Relaxed point defects in CaBiO3 (P21/c)

Each is one defect in a periodic cell, named by the atoms that it adds and removes. Nearby atoms may have rearranged, and its site needn't be the most stable one. Unless it was free, the lattice is the bulk crystal's, which may come from another functional.

Bi in place of one Ca atom (Bi17Ca15O48, charge -1), loosely relaxed in r2SCAN:
80
Lattice="-11.4876 0 -0.0227 -5.712 6.015 8.3057 5.712 6.015 -8.3057" pbc="T T T"
Ca -2.963 5.741 -6.412
O 0.889 6.423 -6.298
Ca 3.017 5.629 -6.247
O -5.184 6.416 -6.235
O -1.79 7.195 -5.044
O -6.769 4.162 -4.79
O -0.863 3.852 -4.517
O -7.715 6.824 -4.379
Bi -2.854 3.018 -4.161
Bi -5.78 5.975 -4.229
Bi -0.054 6.017 -4.192
O -4.047 4.963 -3.67
O -4.797 7.794 -3.706
O 0.931 8.012 -3.603
O 1.807 4.739 -3.223
Ca -0.012 3.375 -2.252
Ca -5.608 9.341 -2.166
O -7.905 2.621 -2.085
O -6.509 5.569 -2.144
O -0.943 5.613 -2.058
Bi -8.603 6.272 -2.146
Ca -3.087 6.377 -2.084
Ca -5.65 3.285 -1.996
Ca 0.119 9.419 -1.994
O -2.088 2.525 -1.891
O -2.08 8.56 -1.937
O -7.867 8.802 -1.949
O -4.002 10.682 -0.817
O -3.962 4.75 -0.677
O -4.449 1.795 -0.61
O -4.567 7.771 -0.607
O -9.687 10.855 -0.533
O -10.538 2.354 -0.365
O -9.14 5.031 -0.308
O -10.469 8.11 -0.341
Bi -0.083 0.167 -0.127
Bi -8.561 3.009 -0.059
Bi -0.074 6.063 -0.072
Bi -2.893 9.029 -0.054
Bi -2.868 3.017 0.024
Bi -8.615 9.076 0.022
Bi -5.703 12.011 -0.003
Bi -5.725 5.904 0.132
O -7.868 1.055 0.223
O -6.601 3.703 0.277
O -1.241 10.319 0.496
O -1.287 4.284 0.634
O -1.768 7.338 0.709
O -7.541 7.379 0.691
O -6.958 10.239 0.687
O -1.769 1.391 0.863
O -3.673 9.455 1.848
Ca -11.469 2.789 1.921
Ca -11.535 8.769 1.87
O -9.219 3.395 1.964
O -3.679 3.491 1.962
Ca -5.866 8.663 2.007
O -9.337 9.465 2.022
Ca -5.766 2.59 2.133
Ca -8.653 5.742 2.105
Ca -2.678 5.661 2.124
O -10.834 6.513 2.171
O -4.884 6.484 2.253
O -6.777 4.346 3.287
O -12.455 4.245 3.457
O -7.488 7.091 3.659
O -13.349 6.953 3.825
Bi -8.522 2.996 4.058
Bi -2.92 3.013 4.142
Bi -11.491 6.011 4.119
Bi -5.748 5.992 4.159
Bi -2.885 8.932 4.165
O -9.712 4.934 4.46
O -4.086 4.818 4.774
O -10.484 7.728 4.822
O -4.657 7.596 5.012
O -6.627 5.516 6.041
O -12.148 5.518 6.076
Ca -8.806 6.367 6.064
Ca -14.313 6.284 6.175

Bi in place of one Ca atom (Bi17Ca15O48, charge -3), loosely relaxed in r2SCAN:
80
Lattice="-11.4876 0 -0.0227 -5.712 6.015 8.3057 5.712 6.015 -8.3057" pbc="T T T"
Ca -2.747 5.664 -6.267
O 0.797 6.428 -6.305
Ca 2.97 5.637 -6.224
O -4.98 6.434 -6.211
O -1.758 7.288 -4.962
O -6.879 4.238 -4.906
O -1.252 4.277 -4.787
O -7.74 7.018 -4.5
Bi -2.988 3.032 -4.157
Bi -5.778 5.993 -4.204
Bi -0.048 6.086 -4.156
O 0.895 8.248 -3.723
O -4.681 7.804 -3.572
O 1.806 4.69 -3.402
O -4.145 4.815 -3.372
O -7.84 2.515 -2.193
Bi -8.692 6.233 -2.193
Ca 0.024 3.4 -2.098
O -6.682 5.48 -2.141
O -2.131 2.631 -1.996
O -0.815 5.653 -2.028
Ca -3.013 6.354 -1.988
Ca -5.594 9.325 -2.043
Ca 0.051 9.419 -1.953
Ca -5.668 3.297 -1.942
O -7.778 8.591 -1.869
O -2.079 8.56 -1.95
O -9.661 10.675 -0.772
O -3.949 10.674 -0.826
O -4.418 1.792 -0.625
O -10.521 1.976 -0.591
O -4.547 7.767 -0.623
O -3.803 4.862 -0.41
O -9.398 5.078 -0.439
O -10.476 8.039 -0.392
Bi -11.456 0.065 -0.05
Bi -8.512 2.949 -0.018
Bi -2.822 2.979 0.02
Bi -11.478 6.046 -0.009
Bi -8.618 9.006 0.036
Bi -2.918 9.005 -0.026
Bi -5.714 12.001 -0.006
Bi -5.747 5.922 0.125
O -7.779 0.846 0.247
O -6.445 3.784 0.393
O -1.095 4.081 0.463
O -1.241 10.191 0.486
O -6.863 10.101 0.565
O -1.768 1.236 0.72
O -1.837 7.29 0.662
O -7.591 7.328 0.8
Ca -11.462 2.69 1.909
Ca -11.63 8.689 1.923
O -9.457 9.531 1.944
O -3.75 9.486 1.867
O -3.493 3.365 2.037
O -9.309 3.423 2.078
Ca -2.756 5.627 2.064
Ca -8.584 5.686 2.166
O -4.951 6.443 2.159
O -10.659 6.553 2.205
Ca -5.902 8.69 2.196
Ca -5.676 2.683 2.276
O -12.377 4.25 3.319
O -6.809 4.382 3.388
O -13.144 7.066 3.48
O -7.488 7.141 3.668
Bi -8.592 3.014 4.124
Bi -11.464 5.997 4.095
Bi -5.741 6.065 4.146
Bi -14.314 8.914 4.089
Bi -14.312 3.086 4.21
O -9.676 5.004 4.55
O -3.909 5.147 4.564
O -4.914 7.982 4.569
O -10.534 7.73 4.89
O -12.243 5.441 5.987
O -6.499 5.618 6.089
Ca -8.733 6.395 6.132
Ca -14.301 6.304 6.311

Bi in place of one Ca atom (Bi17Ca15O48, charge -2, atomic moments summing to 0.9 μB), loosely relaxed in r2SCAN:
80
Lattice="-11.4876 0 -0.0227 -5.712 6.015 8.3057 5.712 6.015 -8.3057" pbc="T T T"
O -5.056 6.435 -6.426
Ca -2.882 5.716 -6.33
Ca 3.002 5.621 -6.227
O 0.799 6.366 -6.213
O -1.762 7.118 -4.908
O -6.874 4.074 -4.826
O -0.926 4.085 -4.59
Bi -5.786 5.992 -4.264
O -8.061 6.762 -4.29
Bi -2.883 3.034 -4.156
Bi 2.782 8.953 -4.19
Bi -0.017 6.048 -4.137
O 0.74 8.164 -3.747
O -4.02 4.853 -3.589
O -4.529 7.974 -3.635
O 1.729 4.705 -3.188
Ca 0.011 3.364 -2.217
O -7.909 2.608 -2.089
O -0.911 5.652 -2.111
Bi -8.584 6.242 -2.094
Ca -3.121 6.379 -2.132
Ca -5.64 9.269 -2.106
Ca -5.636 3.314 -2.008
O -6.547 5.566 -1.991
O -7.92 8.767 -1.989
Ca 0.091 9.471 -1.956
O -2.072 2.536 -1.902
O -2.047 8.502 -1.86
O -4.021 10.629 -0.858
O -3.946 4.751 -0.652
O -9.73 10.806 -0.663
O -4.384 1.748 -0.624
O -4.583 7.725 -0.571
O -10.528 2.372 -0.346
O -10.509 8.112 -0.337
O -9.141 4.974 -0.233
Bi -0.029 0.223 -0.119
Bi -8.521 2.967 -0.044
Bi -2.848 3.013 0.03
Bi -0.065 6.091 -0.045
Bi -2.909 9.002 -0.026
Bi -8.647 9.077 -0.005
Bi -5.724 12.005 -0.032
O -7.891 0.971 0.207
O -6.532 3.562 0.223
Bi -5.706 5.844 0.225
O -1.26 10.323 0.47
O -1.263 4.279 0.632
O -7.56 7.377 0.607
O -6.952 10.217 0.6
O -1.761 7.337 0.777
O -1.734 1.409 0.919
O -3.719 9.505 1.836
Ca -11.376 2.803 1.914
O -3.68 3.461 1.936
Ca -11.561 8.792 1.872
O -9.122 3.318 2.002
Ca -5.909 8.679 2.008
O -9.35 9.489 1.994
Ca -8.61 5.754 2.107
O -10.829 6.52 2.148
Ca -5.777 2.604 2.192
Ca -2.661 5.627 2.192
O -4.73 6.622 2.253
O -6.694 4.547 2.958
O -12.391 4.206 3.495
O -7.316 7.249 3.488
O -13.303 6.944 3.86
Bi -8.446 3.058 4.149
Bi -11.444 5.997 4.115
Bi -5.708 6.016 4.084
Bi -2.891 8.918 4.142
O -9.581 5.045 4.356
O -4.017 4.858 4.644
O -10.455 7.727 4.83
O -4.692 7.567 5.103
O -6.698 5.424 5.856
O -12.1 5.499 6.09
Ca -14.307 6.26 6.119
Ca -8.78 6.352 6.102

Bi in place of one O atom (Bi17Ca16O47, charge +3), loosely relaxed in r2SCAN:
80
Lattice="-11.4876 0 -0.0227 -5.712 6.015 8.3057 5.712 6.015 -8.3057" pbc="T T T"
Ca 2.595 5.667 -6.427
O -4.902 6.516 -6.359
O 0.536 6.629 -6.189
Ca -2.792 5.705 -6.116
Bi -5.96 5.188 -4.916
O -0.826 4.091 -4.576
O -1.815 6.966 -4.436
Bi 0.03 6.024 -4.205
O 2.007 5.291 -4.043
O -4.134 4.996 -3.933
Bi -6.434 7.704 -3.516
O 0.958 7.835 -3.508
O -4.566 7.969 -2.8
O -6.687 5.762 -2.409
Ca 0.025 3.239 -2.283
Ca -2.926 6.314 -2.344
Ca -5.675 3.357 -2.168
O -0.671 5.568 -2.176
Ca -8.939 6.399 -2.083
O -7.629 8.588 -1.983
Ca 0.177 9.391 -2.045
O -7.805 2.417 -1.907
O -2.06 8.779 -1.933
O -2.134 2.523 -1.835
Ca -5.378 9.75 -1.534
O -9.786 4.625 -0.97
O -3.891 4.842 -0.794
O -9.689 10.816 -0.655
O -10.504 2.036 -0.494
O -10.209 7.925 -0.52
O -4.832 2.218 -0.317
O -3.697 10.983 -0.347
Bi -5.805 6.121 -0.197
Bi -8.677 3.037 -0.11
Bi -0.018 5.885 -0.113
O -4.577 8.115 -0.084
Bi 0.013 0.068 -0.029
Bi -5.901 0.306 -0.036
Bi -2.957 3.104 0.01
Bi -8.541 9.103 0.016
Bi -2.724 9.105 0.07
O -7.048 4.332 0.364
O -6.868 10.247 0.533
O -1.679 7.355 0.56
O -1.364 4.348 0.662
O -7.544 7.363 0.657
O -7.644 1.364 0.77
O -1.069 10.247 0.935
O -1.975 1.555 1.1
Ca -11.479 2.823 1.718
Ca -11.363 8.377 1.71
Ca -2.923 5.933 1.846
Ca -6.047 2.858 1.863
O -9.326 3.524 1.854
O -3.915 3.771 1.88
Ca -5.747 8.692 1.999
O -9.318 9.437 1.984
Ca -8.441 5.699 2.052
O -5.175 6.382 2.111
O -3.466 9.325 2.082
O -10.726 6.235 2.269
O -6.888 4.266 3.48
Bi -3.181 3.041 3.737
O -12.295 3.923 3.707
O -7.551 7.063 3.748
O -12.006 9.16 3.745
O -13.44 6.772 3.752
Bi -5.774 5.968 4.081
Bi -14.226 8.866 4.124
Bi -8.642 3.059 4.212
Bi -11.491 5.906 4.191
Bi -8.652 8.943 4.159
O -4.097 4.67 4.663
O -4.613 7.608 4.738
O -9.794 4.785 4.912
O -10.292 7.522 5.012
O -6.385 5.578 6.045
Ca -14.464 6.226 5.987
O -12.276 5.613 6.128
Ca -8.591 6.293 6.129

Bi in place of one O atom (Bi17Ca16O47, charge +5), loosely relaxed in r2SCAN:
80
Lattice="-11.4876 0 -0.0227 -5.712 6.015 8.3057 5.712 6.015 -8.3057" pbc="T T T"
Bi -0.08 6.016 -8.281
Ca 2.965 5.633 -6.354
O 0.767 6.371 -6.159
Ca -2.776 5.66 -6.106
O -5.023 6.136 -6.148
O -7.433 7.208 -5.067
O -6.905 4.24 -4.835
O -1.559 7.255 -4.823
O -1.062 4.286 -4.605
Bi 2.876 3.068 -4.238
Bi 0.065 6.044 -4.241
Bi -5.783 6.121 -4.198
Bi -8.568 8.967 -4.216
Bi -2.943 3.158 -3.994
Bi -2.757 8.948 -4.027
O -4.994 8.122 -3.804
O 1.81 4.811 -3.706
O -3.959 5.155 -3.609
O 1.294 7.755 -3.543
Ca 0.101 3.393 -2.26
O -6.539 5.748 -2.295
O -7.866 2.578 -2.246
O -0.529 5.831 -2.247
Ca -8.793 6.31 -2.087
O -2.135 8.522 -1.993
Ca 0.121 9.04 -1.996
O -2.149 2.987 -1.871
Ca -5.74 9.337 -1.881
Ca -2.845 6.22 -1.843
O -7.858 8.452 -1.805
Ca -5.752 3.588 -1.744
O -9.737 10.525 -0.887
O -9.802 4.618 -0.828
O -10.381 1.796 -0.685
O -3.926 10.704 -0.665
O -4.586 7.811 -0.625
O -10.325 7.753 -0.383
O -3.918 4.851 -0.319
O -4.862 2.137 -0.156
Bi 0.071 11.654 -0.158
Bi -8.715 2.968 -0.134
Bi -11.486 5.907 -0.016
Bi -2.934 8.958 -0.014
Bi -2.98 3.009 0.119
Bi -5.861 6.15 0.052
Bi -8.606 8.96 0.086
O -2.031 1.102 0.248
O -7.077 4.14 0.38
O -1.151 9.979 0.438
O -7.725 1.195 0.495
O -1.907 7.179 0.468
O -6.939 10.17 0.628
O -7.532 7.345 0.934
O -1.235 4.043 0.971
Ca -11.677 2.003 1.336
Ca -5.893 2.693 1.938
O -9.644 3.388 1.879
Ca -11.603 8.592 1.907
Ca -2.963 5.744 2.014
O -9.432 9.43 1.965
O -3.622 9.409 2.025
O -3.661 3.349 2.147
O -10.724 6.177 2.095
O -5.11 6.485 2.111
Ca -5.895 8.735 2.24
Ca -8.41 5.765 2.336
Bi -11.179 4.251 3.05
O -6.775 4.307 3.432
O -13.283 7.447 3.363
O -7.378 7.189 3.991
Bi -5.658 5.971 4.119
O -3.812 5.059 4.418
O -9.737 5.009 4.494
Bi -11.579 6.627 4.649
O -4.576 7.916 4.579
O -10.259 8.001 5.444
O -6.341 5.392 6.086
Ca -14.553 6.331 6.229
O -12.408 5.508 6.268
Ca -8.474 6.396 6.252

O in place of one Ca atom (Bi16Ca15O49, charge +2), loosely relaxed in r2SCAN:
80
Lattice="-11.4876 0 -0.0227 -5.712 6.015 8.3057 5.712 6.015 -8.3057" pbc="T T T"
Ca 2.88 5.598 -6.375
O -5.069 6.366 -6.357
Ca -2.863 5.65 -6.112
O 0.63 6.339 -6.146
O -7.413 7.14 -5.088
O -6.857 4.269 -5.017
O -1.181 4.044 -4.496
O -1.848 6.987 -4.547
Bi -5.855 5.948 -4.269
Bi -8.615 8.805 -4.156
Bi -2.858 8.994 -4.192
Bi -8.545 3.036 -4.117
Bi -2.954 2.989 -4.1
Bi -0.029 6.059 -4.099
O -3.923 4.886 -3.855
O 1.492 4.707 -3.843
O -4.723 7.701 -3.802
O 0.744 7.986 -3.794
O -6.309 5.4 -2.338
Ca 0.072 3.329 -2.229
Ca -3.032 6.32 -2.168
O -7.36 7.906 -2.167
Ca -5.566 9.375 -2.247
O -2.236 2.688 -2.07
O -0.771 5.647 -2.122
O -7.879 2.429 -1.959
O -2.101 8.653 -2.021
Ca 0.128 9.374 -2.014
Ca -5.698 3.235 -1.822
O -7.87 9.231 -1.735
O -9.863 4.441 -0.766
O -10.369 1.671 -0.675
O -4.531 7.849 -0.736
O -3.987 4.735 -0.612
O -3.941 10.748 -0.534
O -9.751 10.838 -0.475
O -4.532 1.785 -0.369
O -10.452 8.063 -0.297
Bi -5.939 6.112 -0.209
Bi -11.389 5.947 -0.116
Bi -2.878 8.959 -0.067
Bi -8.641 2.938 -0.024
Bi -2.877 3.05 0
Bi -5.828 11.97 0.067
O -1.786 1.116 0.302
Bi -8.669 8.997 0.251
O -6.888 4.053 0.378
O -1.117 10.252 0.409
O -1.182 4.15 0.556
O -1.768 7.258 0.562
O -7.595 1.253 0.727
O -7.551 7.37 0.882
O -7.055 10.247 0.872
O -9.359 3.399 1.936
Ca -11.678 8.587 1.914
O -3.509 9.293 1.939
O -3.509 3.309 2.037
Ca -11.577 2.696 2.092
Ca -5.763 2.696 2.056
Ca -2.806 5.669 2.093
O -5.082 6.363 2.117
Ca -8.484 5.665 2.199
O -10.696 6.383 2.197
Ca -5.758 8.687 2.24
O -9.451 9.349 2.213
O -6.853 4.356 3.477
O -12.484 4.213 3.625
O -13.149 7.163 3.557
O -7.58 7.169 3.823
Bi -11.452 6.003 4.114
Bi -5.693 6.008 4.127
O -4.673 7.793 4.584
O -9.73 4.878 4.689
O -4.039 4.85 4.657
O -10.34 7.853 4.826
O -12.113 5.731 6.113
O -6.391 5.648 6.211
Ca -14.42 6.23 6.159
Ca -8.677 6.343 6.285
Bi -5.707 6.009 8.275

O in place of one Ca atom (Bi16Ca15O49, charge +4), loosely relaxed in r2SCAN:
80
Lattice="-11.4876 0 -0.0227 -5.712 6.015 8.3057 5.712 6.015 -8.3057" pbc="T T T"
O -5.099 6.359 -6.366
Ca -2.826 5.652 -6.272
Ca 2.969 5.677 -6.345
O 0.651 6.259 -6.263
O -7.393 7.186 -4.929
O -1.697 7.184 -4.867
O -6.953 4.256 -4.814
O -1.127 4.085 -4.666
Bi -5.775 5.991 -4.277
Bi -2.88 8.987 -4.203
Bi -8.65 3.053 -4.145
Bi -0.073 6.006 -4.138
Bi -8.607 8.881 -4.067
O -3.804 4.99 -4.046
O -4.772 7.838 -3.784
O 0.852 7.901 -3.815
O 1.498 4.649 -3.608
O -5.741 5.577 -2.262
Ca -0.08 3.304 -2.181
O -0.882 5.672 -2.208
O -7.956 2.662 -2.13
O -2.365 2.743 -2.142
Ca -3.252 6.266 -2.068
Ca -5.593 9.4 -2.12
Ca 0.083 9.391 -2.097
O -2.183 8.645 -2.009
Ca -5.663 3.257 -1.885
O -7.856 8.914 -1.925
O -8.251 5.765 -1.125
O -10.351 1.766 -0.664
O -9.764 10.839 -0.551
O -4.509 1.666 -0.544
O -4.626 7.904 -0.506
O -4.044 10.773 -0.548
O -3.939 4.726 -0.433
O -10.554 8.143 -0.32
O -9.122 5.121 -0.245
Bi -6.067 5.997 -0.089
Bi -0.014 6.099 -0.106
Bi -8.55 2.948 -0.008
Bi -2.835 3.024 0.001
Bi -8.634 8.958 0.005
Bi -2.88 8.972 -0.031
Bi -5.747 12.007 0.003
O -7.587 1.059 0.348
O -1.803 1.11 0.289
O -6.627 3.795 0.334
O -0.991 3.989 0.328
O -1.198 10.323 0.473
O -1.765 7.254 0.63
O -6.931 10.307 0.565
O -7.507 7.476 0.965
Ca -11.601 8.713 1.936
O -3.428 3.248 2.025
O -9.306 3.349 1.962
Ca -5.752 8.736 1.984
O -9.336 9.382 2.048
O -3.467 9.358 2.044
Ca -11.576 2.744 2.122
Ca -2.869 5.654 2.136
O -10.842 6.432 2.146
Ca -5.7 2.691 2.215
Ca -8.63 5.734 2.25
O -5.086 6.418 2.155
O -6.858 4.374 3.516
O -12.597 4.345 3.609
O -13.319 7.186 3.718
O -7.604 7.164 3.889
Bi -5.712 6.049 4.117
Bi -11.493 6.081 4.118
Bi -8.65 9.052 4.08
O -4.048 4.841 4.62
O -9.774 4.93 4.602
O -10.436 7.964 4.625
O -4.61 7.808 4.694
O -6.38 5.703 6.196
O -12.078 5.771 6.216
Ca -14.411 6.307 6.158
Ca -8.673 6.372 6.205
Bi -5.689 6.041 8.238

O in place of one Ca atom (Bi16Ca15O49, charge -2), loosely relaxed in r2SCAN:
80
Lattice="-11.4876 0 -0.0227 -5.712 6.015 8.3057 5.712 6.015 -8.3057" pbc="T T T"
Bi -5.761 6.01 -8.295
O -4.932 6.506 -6.253
Ca 2.9 5.603 -6.213
Ca -2.776 5.672 -6.105
O 0.708 6.372 -6.121
O -7.367 7.196 -5.054
O -6.777 4.345 -5.048
O -1.639 7.183 -4.824
O -1.041 4.217 -4.52
Bi -5.729 6.022 -4.293
Bi -2.801 8.968 -4.158
Bi -8.561 3.058 -4.128
Bi -2.992 3.057 -4.087
Bi 0.026 6.073 -4.105
Bi 2.825 8.855 -4.123
O -3.783 5.196 -3.904
O 1.718 4.925 -3.828
O -4.806 7.917 -3.848
O 0.785 8.003 -3.644
O -6.089 5.389 -2.361
Ca 0.045 3.333 -2.223
Ca -5.602 9.375 -2.248
O -0.75 5.674 -2.124
O -7.888 2.487 -2.033
O -7.182 7.608 -1.975
O -2.15 8.508 -2.028
O -2.199 2.672 -1.937
Ca -3.032 6.229 -1.933
Ca 0.029 9.318 -1.867
Ca -5.729 3.235 -1.744
O -7.831 8.91 -1.713
O -10.329 1.736 -0.773
O -9.838 4.508 -0.842
O -3.983 10.642 -0.772
O -4.584 7.809 -0.746
O -9.685 10.689 -0.702
O -3.956 4.66 -0.502
O -10.5 7.981 -0.268
O -4.712 1.896 -0.225
Bi -6.087 6.201 -0.24
Bi -8.693 2.948 -0.073
Bi -11.403 5.896 -0.056
Bi -2.942 8.924 -0.052
Bi -5.79 11.918 0.04
Bi -2.883 2.942 0.076
Bi -8.737 9.021 0.242
O -2.063 0.998 0.326
O -6.934 4.034 0.299
O -1.194 10.014 0.318
O -7.67 1.172 0.533
O -1.929 7.13 0.525
O -1.167 4.015 0.651
O -7.669 7.354 0.941
O -7.054 10.171 0.869
O -9.333 3.43 1.895
Ca -11.722 8.575 1.891
O -3.637 9.362 1.898
Ca -5.831 2.639 1.957
O -3.562 3.289 2.114
Ca -2.855 5.627 2.127
O -5.072 6.415 2.07
O -9.592 9.517 2.078
Ca -11.493 2.753 2.262
Ca -8.521 5.659 2.315
O -10.696 6.433 2.252
Ca -5.833 8.672 2.299
O -6.773 4.306 3.347
O -13.144 7.186 3.503
O -12.489 4.26 3.68
O -7.451 7.135 3.813
Bi -5.68 5.975 4.067
Bi -11.477 6.066 4.191
O -3.856 5.001 4.458
O -4.707 7.861 4.548
O -9.708 4.955 4.604
O -10.477 7.761 5.014
O -6.362 5.549 6.038
O -12.239 5.623 6.145
Ca -14.467 6.286 6.198
Ca -8.585 6.327 6.225

O in place of one Ca atom (Bi16Ca15O49, charge -4), loosely relaxed in r2SCAN:
80
Lattice="-11.4876 0 -0.0227 -5.712 6.015 8.3057 5.712 6.015 -8.3057" pbc="T T T"
Ca -2.842 5.493 -6.417
O -5.095 6.215 -6.234
O 0.802 6.489 -6.135
Ca 2.975 5.607 -5.968
O -0.974 4.279 -5.017
O -2.04 6.818 -4.666
O -7.295 7.218 -4.704
O -6.867 4.224 -4.558
Bi -2.714 3.042 -4.187
Bi -0.083 6.041 -4.201
Bi -2.624 8.968 -4.222
Bi -5.727 6.011 -4.147
O 0.227 8.141 -3.99
O -4.055 4.837 -3.793
O 1.679 4.977 -3.815
Bi -8.735 8.753 -3.794
O -4.573 7.806 -3.654
O -0.835 5.524 -2.283
Ca -3.02 6.318 -2.257
Ca -5.391 9.439 -2.193
Ca -5.716 3.277 -2.104
O -6.216 5.666 -2.12
O -7.623 9.531 -2.115
O -7.995 2.455 -2.021
O -9.528 7.852 -1.984
Ca 0.074 9.285 -1.963
O -1.939 2.385 -1.853
Ca 0.126 3.403 -1.75
O -2.063 8.458 -1.785
O -3.882 4.628 -0.887
O -3.838 10.653 -0.762
O -4.487 1.783 -0.647
O -4.626 7.891 -0.544
O -9.676 10.818 -0.531
O -9.669 4.655 -0.388
Bi -8.69 8.88 -0.256
O -10.468 1.941 -0.184
Bi -5.681 5.913 -0.055
Bi 0.043 6.222 -0.068
Bi -8.587 2.909 -0.005
Bi -2.822 2.982 -0.022
Bi -0.114 12.021 0.004
O -10.808 8.361 0.096
Bi -2.863 8.933 0.103
Bi -5.624 11.928 0.063
O -6.723 3.867 0.188
O -1.088 4.126 0.439
O -7.012 10.13 0.433
O -7.559 1.126 0.53
O -7.537 7.227 0.487
O -1.918 7.118 0.743
O -1.865 1.261 0.83
O -1.332 10.219 0.829
O -3.639 3.504 1.813
Ca -5.969 8.613 1.845
O -3.782 9.445 1.926
Ca -11.543 2.653 2.034
Ca -5.698 2.706 1.983
Ca -8.538 5.673 2.003
O -9.153 9.252 2.045
O -9.178 3.279 2.063
O -10.752 6.391 2.078
Ca -11.423 8.788 2.242
Ca -2.687 5.537 2.293
O -4.767 6.594 2.339
O -6.756 4.489 3.056
O -12.46 4.274 3.505
O -7.372 7.188 3.459
O -13.201 7.08 3.762
Bi -11.398 5.998 4.059
Bi -5.709 6.009 4.128
Bi -3.032 8.928 4.226
O -9.646 4.894 4.49
O -10.383 7.823 4.559
O -4.012 4.842 4.67
O -4.777 7.686 5.097
O -6.664 5.373 5.909
O -11.823 5.81 6.128
Ca -8.789 6.334 6.127
Ca -14.153 6.001 6.171

O in place of one Ca atom (Bi16Ca15O49, charge +5, atomic moments summing to 0.8 μB), loosely relaxed in r2SCAN:
80
Lattice="-11.4876 0 -0.0227 -5.712 6.015 8.3057 5.712 6.015 -8.3057" pbc="T T T"
Ca -2.83 5.625 -6.264
Ca 2.963 5.68 -6.334
O -5.098 6.349 -6.334
O 0.657 6.264 -6.248
O -7.411 7.182 -4.923
O -1.703 7.169 -4.874
O -6.947 4.239 -4.776
O -1.116 4.114 -4.662
Bi -5.785 6.007 -4.25
Bi -2.929 3.041 -4.21
Bi -2.872 8.987 -4.208
Bi 2.823 3.043 -4.137
Bi -0.068 6.007 -4.143
Bi -8.619 8.866 -4.066
O -3.833 4.98 -4.02
O -4.778 7.854 -3.793
O 0.83 7.915 -3.814
O 1.534 4.675 -3.607
Ca -0.085 3.304 -2.168
O -5.79 5.595 -2.225
O -0.87 5.661 -2.212
O -7.98 2.655 -2.135
O -2.376 2.753 -2.114
Ca -3.201 6.272 -2.11
Ca -5.608 9.39 -2.129
Ca 0.071 9.393 -2.089
O -2.183 8.639 -1.998
Ca -5.688 3.266 -1.92
O -7.866 8.934 -1.941
O -8.459 5.703 -1.302
O -10.353 1.801 -0.635
O -4.537 1.704 -0.519
O -9.236 5.069 -0.495
O -4.63 7.902 -0.492
O -9.738 10.847 -0.525
O -4.014 10.779 -0.543
O -3.885 4.805 -0.394
O -10.562 8.145 -0.321
Bi -0.08 6.133 -0.077
Bi -8.536 2.879 -0.008
Bi -2.847 3.02 0.021
Bi -5.844 5.995 -0.004
Bi -8.634 8.95 -0.007
Bi -2.878 8.984 -0.018
Bi -5.739 11.994 0.01
O -7.62 1.01 0.342
O -1.801 1.115 0.3
O -6.668 3.824 0.319
O -1.012 4.011 0.355
O -1.193 10.299 0.487
O -6.914 10.268 0.563
O -1.799 7.261 0.663
O -7.528 7.373 0.845
O -9.31 3.402 1.908
O -3.453 3.253 2.033
Ca -11.59 8.714 1.986
Ca -5.795 8.706 2.026
O -9.303 9.352 2.044
Ca -11.568 2.749 2.125
O -10.836 6.42 2.136
O -3.497 9.363 2.054
Ca -5.706 2.686 2.191
Ca -2.82 5.633 2.176
O -5.022 6.418 2.151
Ca -8.608 5.754 2.264
O -6.833 4.384 3.5
O -12.579 4.344 3.624
O -13.289 7.213 3.709
O -7.548 7.193 3.846
Bi -5.693 6.043 4.126
Bi -11.473 6.077 4.126
O -4.031 4.862 4.641
O -9.732 4.966 4.594
O -10.433 7.957 4.618
O -4.641 7.844 4.658
O -6.372 5.728 6.2
O -12.062 5.768 6.218
Ca -14.381 6.268 6.175
Ca -8.669 6.377 6.225
Bi -5.685 6.032 8.262

O in place of one Ca atom (Bi16Ca15O49, charge +3, atomic moments summing to 0.8 μB), loosely relaxed in r2SCAN:
80
Lattice="-11.4876 0 -0.0227 -5.712 6.015 8.3057 5.712 6.015 -8.3057" pbc="T T T"
Ca 2.982 5.662 -6.356
O 0.667 6.306 -6.26
O -4.978 6.438 -6.253
Ca -2.802 5.591 -6.232
O -7.379 7.21 -4.969
O -6.851 4.324 -4.929
O -1.737 7.162 -4.856
O -1.157 4.127 -4.646
Bi -5.755 6.028 -4.298
Bi -8.627 3.089 -4.129
Bi -0.098 6.057 -4.098
O -3.841 4.926 -3.957
Bi -8.617 8.858 -4.044
O 0.741 7.983 -3.793
O -4.711 7.843 -3.727
O 1.45 4.761 -3.628
O -5.851 5.637 -2.273
Ca -0.08 3.334 -2.207
O -0.941 5.689 -2.18
O -2.341 2.712 -2.125
Ca -3.252 6.308 -2.116
Ca -5.586 9.372 -2.141
O -7.854 2.59 -2.02
O -2.203 8.622 -1.989
Ca 0.035 9.395 -1.996
Ca -5.641 3.323 -1.919
O -7.78 8.776 -1.93
O -8.475 5.702 -1.276
O -4.598 1.683 -0.552
O -10.329 1.989 -0.627
O -4.602 7.857 -0.555
O -9.6 10.796 -0.565
O -4.026 10.79 -0.586
O -3.983 4.695 -0.542
O -9.228 5.043 -0.429
O -10.528 8.125 -0.294
Bi -11.42 0.05 -0.079
Bi -0.114 6.114 -0.068
Bi -8.491 2.875 -0.009
Bi -2.88 3.006 0.027
Bi -5.876 6.024 -0.014
Bi -8.599 8.966 -0.032
Bi -2.899 8.974 0.001
Bi -5.728 11.978 0.021
O -1.87 1.16 0.303
O -7.577 1.003 0.432
O -6.667 3.859 0.365
O -1.093 4.067 0.433
O -1.201 10.201 0.393
O -6.845 10.251 0.606
O -1.837 7.225 0.691
O -7.503 7.404 0.866
O -9.291 3.403 1.912
Ca -11.568 8.725 1.934
O -3.501 3.303 2.029
O -3.56 9.396 1.966
Ca -11.553 2.747 2.094
O -10.849 6.401 2.149
O -5.032 6.409 2.119
Ca -5.779 8.705 2.122
O -9.292 9.343 2.053
Ca -5.719 2.694 2.209
Ca -8.617 5.743 2.22
Ca -2.818 5.619 2.25
O -6.863 4.426 3.381
O -12.517 4.265 3.675
O -13.276 7.101 3.807
O -7.612 7.191 3.803
Bi -8.577 2.992 4.106
Bi -5.724 6.03 4.119
Bi -11.472 6.056 4.139
Bi -8.65 9.038 4.104
O -4 4.912 4.584
O -9.723 4.962 4.596
O -4.77 7.847 4.603
O -10.441 7.958 4.635
O -6.435 5.632 6.085
Ca -14.346 6.296 6.12
Ca -8.649 6.37 6.228
O -12.073 5.695 6.255
